Relaxed point defects in Hg3ZnSe4 (I-42m)

Each is one defect in a periodic cell, named by the atoms that it adds and removes. Nearby atoms may have rearranged, and its site needn't be the most stable one. Unless it was free, the lattice is the bulk crystal's, which may come from another functional.

As in place of one Se atom (AsHg18Se23Zn6, charge +1), relaxed in r2SCAN+rVV10:
48
Lattice="3.0087 -9.0262 -6.001 3.0087 9.0262 -6.001 9.0262 -3.0087 6.001" pbc="T T T"
Hg 6.03 -3.086 -9.031
Hg 6.116 2.864 -8.792
Se 4.662 4.825 -7.565
Se 7.423 -4.742 -7.502
Se 4.502 -1.585 -7.484
Se 10.524 -1.388 -7.251
As 7.005 1.423 -6.904
Hg 8.811 3.023 -6.071
Zn 6.017 -6.041 -5.975
Hg 8.991 -3.248 -6.009
Zn 6.066 -0.659 -5.966
Zn 11.996 0.07 -5.925
Se 5.163 1.582 -5.195
Se 10.691 -4.68 -4.561
Se 10.566 1.496 -4.602
Se 4.501 7.518 -4.595
Se 7.445 -7.367 -4.514
Se 4.567 -4.718 -4.527
Se 13.411 -1.311 -4.519
Se 7.47 4.841 -4.545
Se 7.529 -1.669 -4.426
Hg 6.281 -9.289 -3.197
Hg 6.14 3.06 -3.141
Hg 12.011 -2.956 -3.026
Hg 9.085 0.025 -3.025
Hg 9.059 -5.929 -2.908
Hg 5.953 -3.181 -2.905
Hg 2.688 -0.28 -2.741
Se 7.646 1.633 -1.475
Se 10.398 -7.681 -1.437
Se 10.454 -1.58 -1.401
Se 4.479 -1.545 -1.385
Se 1.57 1.67 -1.447
Se 10.446 4.486 -1.389
Se 7.606 -4.457 -1.287
Hg 12.147 0.133 -0.263
Hg 11.939 -11.864 0.007
Hg 12.022 -6.195 0.012
Zn 2.969 -2.911 0.026
Zn 8.998 -2.923 0.023
Hg 6.049 0.139 -0.012
Zn 9.084 2.982 -0.023
Se 10.473 -4.396 1.314
Se 10.517 1.534 1.323
Se 7.562 -1.551 1.414
Hg 8.929 -5.901 2.907
Hg 9.008 0.067 2.9
Hg 6.026 -2.873 3.138

As in place of one Se atom (AsHg48Se63Zn16, charge -1), relaxed in r2SCAN+rVV10:
128
Lattice="0 -12.0349 -12.002 -12.0349 0 -12.002 12.0349 0 -12.002" pbc="T T T"
Hg 2.868 -11.901 -32.922
Hg 0.136 -9.164 -32.921
As 1.328 -10.706 -31.339
Hg 2.905 -9.131 -30.164
Hg -2.936 -8.987 -29.992
Se -1.421 -10.642 -28.566
Se 4.635 -10.597 -28.633
Se 1.44 -7.402 -28.632
Hg 3.041 -11.985 -27.067
Hg 0.046 -8.988 -27.062
Hg -3.035 -12.013 -26.979
Hg 6 -9.04 -27.003
Hg -3.012 -6.025 -27.002
Hg 2.992 -6.027 -27.007
Se 7.592 -10.456 -25.432
Se -4.455 -10.443 -25.405
Se 1.59 -10.445 -25.449
Se -1.578 -7.619 -25.444
Se 4.433 -7.598 -25.427
Se 1.577 -4.442 -25.434
Zn 3.008 -9.031 -24.058
Hg 0.01 -12.027 -23.972
Zn -3.004 -9.023 -24.05
Hg -6.018 -6.02 -23.933
Hg -0.02 -6.023 -23.947
Hg 6.015 -6.023 -23.929
Hg -0.016 -0.018 -23.89
Se -7.647 -10.443 -22.61
Se -1.611 -10.426 -22.602
Se 4.408 -10.42 -22.601
Se 10.424 -10.379 -22.616
Se -4.406 -7.642 -22.59
Se 1.618 -7.629 -22.602
Se 7.637 -7.635 -22.598
Se -1.607 -4.392 -22.593
Se 4.402 -4.403 -22.598
Se 1.659 -1.615 -22.618
Hg -3.024 -12.022 -20.996
Hg 3.007 -12.031 -21.004
Hg 9.071 -11.993 -21.02
Hg -6.073 -9.035 -21.012
Hg -0.001 -9.022 -21.007
Hg 6.033 -9.038 -20.994
Hg -9.039 -6.067 -21.01
Hg -3.003 -6.017 -21.015
Hg 2.992 -6 -20.993
Hg 9.023 -6.021 -20.984
Hg 0.036 -2.96 -21.023
Hg 6.01 -3.007 -20.988
Se 10.649 -7.429 -19.477
Se 4.604 -1.388 -19.475
Se -4.615 -10.611 -19.43
Se 1.421 -10.61 -19.425
Se 7.462 -10.609 -19.418
Se -7.436 -7.434 -19.408
Se -1.421 -7.437 -19.427
Se 4.597 -7.437 -19.437
Se -4.608 -4.604 -19.446
Se 1.422 -4.572 -19.42
Se 7.433 -4.599 -19.423
Se -1.458 -1.457 -19.427
Zn 6.03 -12.033 -18.049
Hg -3.024 -9.032 -17.96
Zn -6.01 -6.012 -18.039
Zn 0.004 -6.009 -18.049
Zn 6.016 -6.023 -18.039
Hg -9.027 -3.025 -17.959
Hg -3.035 -3.037 -17.951
Hg 9.026 -3.012 -17.951
Hg 3.048 -2.944 -17.989
Zn -0.059 -0.07 -17.979
Hg 3.018 -9.019 -17.944
Se -1.396 -10.638 -16.602
Se 4.627 -10.644 -16.597
Se -4.625 -7.416 -16.595
Se 1.392 -7.413 -16.597
Se 7.427 -7.423 -16.614
Se -7.41 -4.624 -16.594
Se -1.394 -4.622 -16.594
Se 4.617 -4.611 -16.612
Se 10.635 -4.62 -16.593
Se -4.619 -1.395 -16.593
Se 1.394 -1.433 -16.559
Se 7.416 -1.404 -16.593
Hg 2.994 -12.022 -14.995
Hg 0.006 -9.038 -14.991
Hg 6.029 -9.017 -15.012
Hg -3.018 -6.016 -15.01
Hg 3.012 -6.002 -15.014
Hg -6.019 -3.009 -15.005
Hg 0.009 -3.036 -14.967
Hg 6.005 -3.008 -14.996
Hg 12.029 -3.004 -15
Hg 9.023 0.001 -15.002
Se 1.58 -10.454 -13.41
Se -1.594 -7.602 -13.439
Se 4.438 -7.594 -13.442
Se 1.591 -4.455 -13.401
Se -4.436 -4.434 -13.425
Se 7.599 -4.436 -13.427
Se -7.607 -1.589 -13.438
Se -1.592 -1.585 -13.431
Se 4.413 -1.574 -13.442
Se 10.446 -1.584 -13.425
Zn -3.023 -9.027 -12.069
Zn 3.023 -9.015 -12.054
Zn -9.023 -3.027 -12.07
Zn -3.007 -3.009 -12.053
Zn 9.024 -3.014 -12.051
Zn 3.016 -3.006 -12.048
Hg -0.022 -6.033 -11.918
Hg -6.03 -0.021 -11.92
Hg 6.014 -0.021 -11.945
Se 1.595 -7.648 -10.608
Se -1.624 -4.399 -10.591
Se 4.396 -4.408 -10.588
Se -4.398 -1.625 -10.592
Se 1.613 -1.612 -10.6
Se 7.648 -1.607 -10.591
Hg 0.01 -3.02 -8.995
Hg 6.015 -2.996 -9.016
Se 1.422 -4.61 -7.427
Se -1.424 -1.423 -7.434
Se 4.598 -1.418 -7.425
Zn -0.014 -6.03 -6.028
Zn -6.029 -0.017 -6.028
Zn -0.003 -0.006 -6.046
Se 1.399 -1.399 -4.6

As in place of one Se atom (AsHg48Se63Zn16, atomic moments summing to 0.7 μB), relaxed in r2SCAN+rVV10:
128
Lattice="0 -12.0349 -12.002 -12.0349 0 -12.002 12.0349 0 -12.002" pbc="T T T"
Hg 2.852 -11.884 -32.927
Hg 0.129 -9.18 -32.924
As 1.339 -10.687 -31.322
Hg 2.916 -9.129 -30.073
Hg -2.95 -8.98 -30.003
Se -1.441 -10.638 -28.561
Se 4.642 -10.608 -28.608
Se 1.426 -7.401 -28.613
Hg 3.03 -12.004 -27.053
Hg -3.052 -12.028 -26.968
Hg 0.022 -8.995 -27.047
Hg 6.013 -9.015 -26.99
Hg 3.005 -6.012 -26.997
Se 1.587 -10.445 -25.452
Se 7.594 -10.457 -25.432
Se -4.462 -10.443 -25.405
Se -1.592 -7.615 -25.437
Se 4.428 -7.596 -25.422
Se 1.571 -4.436 -25.431
Zn 3.002 -9.033 -24.052
Hg 0.007 -12.027 -23.97
Zn -3.012 -9.028 -24.042
Hg -0.02 -6.026 -23.951
Hg -6.021 -6.02 -23.95
Hg 6.015 -6.018 -23.922
Hg -0.021 -0.021 -23.911
Se -7.648 -10.448 -22.61
Se -1.613 -10.429 -22.601
Se 4.406 -10.422 -22.6
Se 10.424 -10.382 -22.618
Se -4.413 -7.637 -22.591
Se 1.613 -7.629 -22.601
Se 7.632 -7.635 -22.596
Se -1.608 -4.395 -22.589
Se 4.399 -4.402 -22.595
Se 1.654 -1.605 -22.614
Hg -3.025 -12.026 -20.998
Hg 3.003 -12.03 -21.004
Hg 9.056 -11.991 -21.023
Hg -6.068 -9.032 -21.016
Hg -0.001 -9.026 -21.005
Hg 6.025 -9.037 -20.993
Hg -9.042 -6.061 -21.013
Hg -3.008 -6.018 -21.01
Hg 2.99 -6.003 -20.993
Hg 9.017 -6.019 -20.983
Hg 0.034 -2.968 -21.026
Hg 6.007 -3.005 -20.984
Se 10.647 -7.433 -19.481
Se 4.595 -1.38 -19.481
Se -4.62 -10.615 -19.434
Se 1.416 -10.614 -19.424
Se 7.455 -10.609 -19.418
Se -7.457 -7.453 -19.411
Se -1.423 -7.438 -19.429
Se 4.594 -7.436 -19.437
Se -4.615 -4.605 -19.444
Se 1.418 -4.574 -19.421
Se 7.426 -4.601 -19.423
Se -1.434 -1.428 -19.436
Hg -3.018 -9.045 -17.971
Hg 3.013 -9.02 -17.953
Zn -6.026 -6.026 -18.042
Zn -0.001 -6.011 -18.047
Zn 6.01 -6.024 -18.033
Zn 12.017 -6.033 -18.033
Hg -9.046 -3.017 -17.97
Hg -3.024 -3.021 -17.975
Hg 9.021 -3.015 -17.958
Hg 3.053 -2.949 -18.005
Zn -0.058 -0.057 -17.946
Se -1.398 -10.64 -16.599
Se 4.621 -10.642 -16.599
Se -4.623 -7.422 -16.607
Se 1.389 -7.415 -16.599
Se 7.421 -7.424 -16.609
Se -7.422 -4.623 -16.607
Se -1.402 -4.615 -16.604
Se 4.612 -4.61 -16.611
Se 10.631 -4.622 -16.597
Se -4.618 -1.403 -16.601
Se 1.394 -1.443 -16.56
Se 7.413 -1.407 -16.597
Hg 2.991 -12.018 -14.996
Hg 0.006 -9.037 -14.993
Hg 6.018 -9.019 -15.012
Hg -3.024 -6.011 -15.015
Hg 3.006 -6.004 -15.019
Hg 9.016 -6.022 -15.004
Hg -6.025 -3.017 -15.011
Hg -0.003 -3.046 -14.962
Hg 6.004 -3.009 -15
Hg 12.023 -3.007 -15.005
Hg 9.019 -0.002 -15.009
Se 1.576 -10.453 -13.41
Se -1.601 -7.602 -13.447
Se 4.427 -7.596 -13.44
Se 1.587 -4.458 -13.402
Se -4.441 -4.436 -13.43
Se 7.599 -4.43 -13.427
Se -7.611 -1.593 -13.446
Se -1.595 -1.589 -13.429
Se 4.412 -1.584 -13.436
Se 10.438 -1.588 -13.427
Zn -3.024 -9.022 -12.065
Zn -9.025 -3.022 -12.063
Zn 3.015 -9.016 -12.045
Zn -3.013 -3.014 -12.049
Zn 3.007 -3.012 -12.04
Zn 9.022 -3.013 -12.041
Hg 6.009 -0.017 -11.952
Hg -0.031 -6.037 -11.927
Hg -6.034 -0.031 -11.929
Se 1.584 -7.65 -10.602
Se -1.628 -4.405 -10.593
Se 4.395 -4.414 -10.589
Se -4.403 -1.627 -10.593
Se 1.607 -1.612 -10.599
Se 7.64 -1.605 -10.589
Hg 0.001 -3.019 -8.999
Hg 6.007 -2.997 -9.014
Se 1.413 -4.614 -7.431
Se -1.429 -1.425 -7.434
Se 4.593 -1.418 -7.426
Zn -6.032 -0.019 -6.032
Zn -0.008 -0.009 -6.043
Zn 6.023 0 -6.043
Se 1.393 -1.399 -4.596

One interstitial Ag atom (AgHg18Se24Zn6), relaxed in r2SCAN+rVV10 with the lattice free:
49
Lattice="6.0484 6.0441 0.0036 6.0522 -6.0478 -0.0036 21.1753 3.0058 -18.0625" pbc="T T T"
Zn 30.224 0.01 -18.02
Se 22.664 1.463 -16.844
Se 28.788 1.445 -16.655
Se 25.559 -1.371 -16.562
Se 25.572 4.632 -16.586
Hg 21.377 0.014 -15.155
Hg 24.019 2.852 -15.174
Hg 18.158 2.929 -15.043
Hg 21.228 6.046 -15.033
Se 19.78 1.564 -13.452
Se 25.795 1.623 -13.477
Ag 25.523 4.65 -13.549
Se 22.629 -1.629 -13.438
Se 22.605 4.453 -13.422
Hg 24.165 0.075 -12.004
Zn 15.12 3.023 -11.984
Zn 21.173 3.014 -12.032
Hg 17.975 0.262 -11.801
Se 19.723 4.448 -10.658
Se 19.703 -1.553 -10.61
Se 22.562 1.623 -10.58
Se 16.403 1.707 -10.408
Hg 18.133 -3.009 -9.001
Hg 15.104 6.052 -8.979
Hg 14.996 -0.116 -8.919
Hg 18.208 3.127 -8.934
Se 16.712 -1.421 -7.408
Se 13.481 1.442 -7.406
Se 19.555 1.438 -7.415
Se 16.698 4.658 -7.391
Zn 12.054 0.046 -5.983
Zn 18.107 0.04 -6.014
Hg 15.133 2.998 -5.976
Hg 9.076 3.01 -5.949
Se 13.493 -1.396 -4.604
Se 13.489 4.641 -4.636
Se 10.663 1.428 -4.528
Se 16.719 1.421 -4.55
Hg 12.117 -2.996 -3.003
Hg 9.008 -0.027 -3.02
Hg 15.089 -0.021 -2.999
Hg 12.117 3.072 -3.007
Se 7.661 -4.407 -1.419
Se 4.434 -1.595 -1.414
Se 10.449 -1.615 -1.429
Se 7.642 1.609 -1.413
Hg 11.874 0.21 -0.163
Hg 5.981 0.063 -0.014
Zn 9.078 3.015 -0.015

One interstitial B atom (BHg24Se32Zn8), relaxed in r2SCAN+rVV10 with the lattice free:
65
Lattice="0.1073 12.0908 -0.1504 5.9184 5.9491 11.8377 23.7211 -0.083 23.6929" pbc="T T T"
Se 4.545 4.471 4.466
Se 4.397 10.582 4.552
Zn 5.973 11.907 5.827
Zn 5.936 5.876 5.902
Se 4.645 13.562 7.061
Se 7.356 4.445 7.283
Se 4.572 7.362 7.303
Se 7.344 10.609 7.339
Hg 5.949 15.074 8.836
Hg 5.905 9.011 8.974
Se 7.74 7.548 10.177
Se 7.593 13.632 10.324
Se 10.388 10.466 10.389
Se 10.352 4.436 10.566
Hg 6.257 5.878 11.585
Hg 5.993 11.929 11.642
Zn 8.967 8.972 11.746
Zn 8.977 15.044 11.749
Hg 12.086 5.971 11.99
Se 7.709 10.545 13.144
Se 10.496 13.684 13.096
Se 10.301 7.535 13.232
Se 7.509 16.376 13.195
Se 13.561 4.426 13.716
Hg 12.01 8.934 14.72
Hg 9.17 12.151 14.745
Hg 8.9 5.955 14.792
Hg 11.854 15.026 14.932
B 14.605 5.62 15.112
Se 13.307 6.881 16.179
Se 15.917 4.537 16.327
Se 16.372 10.494 16.293
Se 13.245 13.224 16.278
Zn 17.594 5.96 17.586
Hg 14.703 8.731 17.599
Hg 14.669 14.821 17.815
Se 19.235 10.551 19.029
Se 16.56 13.41 18.999
Se 19.011 4.575 19.065
Se 16.404 7.393 19.148
Hg 15.098 11.79 20.468
Hg 14.883 5.94 20.726
Hg 17.817 9.049 20.723
Hg 17.902 15.015 20.677
Se 22.014 4.603 22.002
Se 19.465 13.515 22.212
Se 19.43 7.641 22.307
Se 22.173 10.444 22.302
Zn 20.777 3.073 23.472
Hg 17.923 5.915 23.661
Zn 20.824 9.021 23.815
Se 22.874 2.183 24.342
Se 19.5 16.314 24.975
Se 22.216 7.473 25.054
Hg 21.698 12.843 25.743
Hg 20.822 5.921 26.624
Hg 23.92 3.278 26.66
Hg 23.597 9.056 26.688
Se 24.962 13.287 27.965
Se 25.054 7.282 28.095
Hg 26.599 14.894 29.302
Zn 23.806 17.911 29.386
Hg 26.549 8.796 29.693
Hg 26.585 12.18 32.176
Hg 26.692 5.843 32.518

One interstitial F atom (FHg24Se32Zn8), relaxed in r2SCAN+rVV10 with the lattice free:
65
Lattice="-12.0347 -0.0224 0.0093 5.9969 -5.9969 11.9999 24.0509 0.0632 23.9998" pbc="T T T"
Hg -8.991 -0.078 3.004
Se -1.466 -1.575 4.572
Se -7.441 -1.48 4.619
Zn 5.961 0.014 6.002
Hg 2.914 -2.937 6.105
Se 1.248 -1.271 7.278
Se -4.62 -1.429 7.415
Hg 0.037 -2.892 8.934
Hg 2.869 -0.06 8.934
Hg 6.004 -2.983 9.001
Hg 8.953 -0.033 9.066
Se 1.55 -4.381 10.543
Se 4.358 -1.573 10.543
Se -4.453 -4.432 10.592
Se -1.612 -1.622 10.619
Hg -0.033 -5.958 11.988
Hg 5.927 -5.95 12.015
Zn 2.973 -2.995 11.976
Zn 8.984 -2.995 12.011
Hg 5.935 0.01 11.988
Se -1.629 -4.409 13.439
Se 4.356 -4.379 13.408
Se 1.561 -1.584 13.416
Se 7.536 -1.593 13.401
Hg 12.023 -2.981 15.01
Hg 8.957 -0.026 14.968
Hg 15.015 0.011 15.01
Hg 2.995 -5.997 15.083
Hg 5.974 -3.018 15.083
Se 1.325 -4.594 16.626
Se 7.549 -4.554 16.572
F 4.503 -4.526 16.561
Se 10.595 -1.364 16.577
Se 4.571 -1.348 16.626
Zn 5.651 -5.673 17.696
Hg 9.085 -2.984 18.048
Hg 3.034 -3.057 18.056
Se 7.403 -1.4 19.415
Se 13.399 -1.365 19.389
Se 10.598 -4.603 19.496
Se 4.551 -4.574 19.619
Hg 12.036 -2.946 21.003
Hg 14.98 -0.002 21.003
Hg 21.014 0.033 21
Hg 18.064 -2.915 21.066
Se 7.596 -4.408 22.619
Se 13.572 -4.379 22.624
Se 10.406 -1.567 22.592
Se 16.413 -1.537 22.624
Hg 17.974 -5.94 24.01
Zn 14.995 -2.961 24.025
Zn 21.026 -2.946 24.01
Se 10.383 -4.391 25.439
Se 13.572 -1.538 25.42
Se 19.624 -1.499 25.401
Se 16.397 -4.363 25.456
Hg 12.049 -3.026 27.004
Hg 18.057 -2.919 26.967
Se 13.451 -4.576 28.619
Se 19.395 -4.558 28.577
Zn 17.964 -5.93 30
Zn 24.014 -5.92 30.002
Hg 21.015 -3.048 30.048
Se 16.567 -4.533 31.444
Se 22.634 -4.561 31.496

One interstitial H atom (HHg24Se32Zn8), relaxed in r2SCAN+rVV10 with the lattice free:
65
Lattice="-12.0972 -0.025 0.0013 6.0348 -6.0374 12.0248 24.1918 0.0474 24.0471" pbc="T T T"
Se -7.447 -1.414 4.592
Se -1.402 -1.406 4.61
Hg -2.996 -3 6.041
Se -4.634 -1.424 7.445
Se 1.413 -1.425 7.421
Hg 3.176 -0.158 8.898
Hg 0.055 -3.076 9.004
Hg -6.045 -3.044 9.017
Se -1.663 -1.667 10.525
Se -4.46 -4.464 10.608
Se 1.612 -4.451 10.628
Se 4.476 -1.599 10.649
Zn -3.051 -3.055 12.001
Zn 3.015 -3.019 12.012
Hg -0.001 -6.022 12.078
Hg 6.073 -6.003 12.093
Hg 11.662 -0.414 12.456
Se -1.609 -4.414 13.457
Se 4.438 -4.401 13.46
Se 1.647 -1.601 13.499
Se 7.687 -1.588 13.456
Hg -3.014 -6.04 15.033
Hg 3.051 -6.04 15.024
Hg 6.061 -2.993 15.032
Hg 12.111 -3.035 15.088
Se 1.444 -4.645 16.631
Se 7.47 -4.606 16.614
Se 4.649 -1.391 16.616
Se 10.692 -1.383 16.624
Zn 0.004 -6.042 18.041
Zn 6.06 -6.016 18.028
Hg 3.033 -2.994 18.006
Hg 9.074 -3.002 18.011
Zn 12.098 0.022 18.06
Se 4.614 -4.629 19.446
Se 10.699 -4.581 19.447
Se 7.495 -1.377 19.447
Se 13.53 -1.392 19.456
Hg 17.978 -2.841 20.921
Hg 15.059 -5.961 21.028
Hg 12.108 -2.977 21.044
Se 7.883 -4.193 22.381
Se 10.553 -1.523 22.638
Se 13.685 -4.404 22.651
Se 16.536 -1.54 22.672
H 7.054 -5.022 23.278
Zn 15.116 -3.002 24.036
Hg 12.114 -6.017 24.101
Zn 21.266 -2.882 24.08
Se 10.493 -4.404 25.479
Se 16.535 -4.369 25.522
Se 13.735 -1.578 25.484
Se 19.769 -1.558 25.478
Hg 24.193 -2.94 27.047
Hg 15.075 -6.002 27.113
Hg 21.177 -5.935 27.105
Hg 18.214 -2.971 27.105
Se 13.491 -4.573 28.655
Se 19.568 -4.58 28.698
Hg 15.141 -2.983 30.03
Zn 24.191 -5.987 30.064
Se 16.718 -4.583 31.481
Se 22.772 -4.591 31.492
Hg 15.133 -6.006 33.069
Hg 21.151 -6.001 33.064

One interstitial Fe atom (FeHg24Se32Zn8, net moment 3 μB), relaxed in r2SCAN+rVV10 with the lattice free:
65
Lattice="-12.109 0.0796 0.0451 6.0487 -6.0487 11.9379 24.1267 -0.068 23.8759" pbc="T T T"
Hg -2.939 -0.063 2.93
Se -1.358 -1.453 4.544
Se -7.453 -1.337 4.577
Hg 2.875 -2.874 5.892
Hg -3.032 -2.964 5.959
Zn -6.004 0.01 6.029
Zn 0.04 -0.04 5.991
Se -4.619 -1.408 7.423
Se 1.388 -1.387 7.467
Hg 6.01 -3.061 8.968
Hg -0.054 -3.045 8.995
Se 1.592 -4.435 10.544
Se 4.436 -1.591 10.544
Se -1.639 -1.527 10.508
Se -4.451 -4.29 10.639
Zn 2.995 -2.994 11.94
Zn 9.081 -2.945 11.977
Hg -0.03 0.031 11.955
Hg 6.036 -0.021 11.986
Se 4.449 -4.448 13.295
Se -1.58 -4.354 13.351
Se 1.583 -1.582 13.361
Se 7.674 -1.565 13.419
Hg -2.98 -5.972 14.896
Hg 6.112 -3.11 14.868
Hg 0.002 -2.967 14.978
Hg 2.967 -0.001 14.978
Se 7.503 -4.69 16.482
Se 1.509 -4.615 16.509
Se 4.616 -1.508 16.509
Se 10.706 -1.445 16.554
Fe 3.659 -3.659 17.064
Hg 9.014 -3.016 17.897
Zn 6.039 -0.044 17.967
Hg 14.32 -2.29 18.383
Se 4.593 -4.593 19.141
Se 10.689 -4.652 19.26
Se 7.458 -1.429 19.361
Se 12.96 -0.93 19.935
Hg 9.094 -5.994 20.933
Hg 3.019 -5.935 20.85
Hg 5.935 -3.018 20.85
Hg 11.857 -3.193 21.101
Se 7.577 -4.409 22.446
Se 13.698 -4.485 22.468
Se 16.515 -1.668 22.468
Se 10.34 -1.597 22.577
Zn 21.024 -3.1 23.915
Zn 15.074 -3.044 23.902
Hg 18.1 -0.055 23.924
Hg 12.061 -0.031 23.887
Se 10.404 -4.468 25.289
Se 16.516 -4.486 25.277
Se 13.66 -1.63 25.307
Se 19.644 -1.693 25.357
Hg 12.021 -3.068 26.834
Hg 15.158 -6.017 26.967
Hg 18.047 -3.128 26.967
Se 19.524 -4.725 28.492
Se 13.435 -4.644 28.453
Zn 17.93 -5.9 29.937
Se 22.73 -4.708 31.198
Se 16.49 -4.46 31.26
Hg 27.188 -6.078 32.844
Hg 21.271 -5.875 33.039
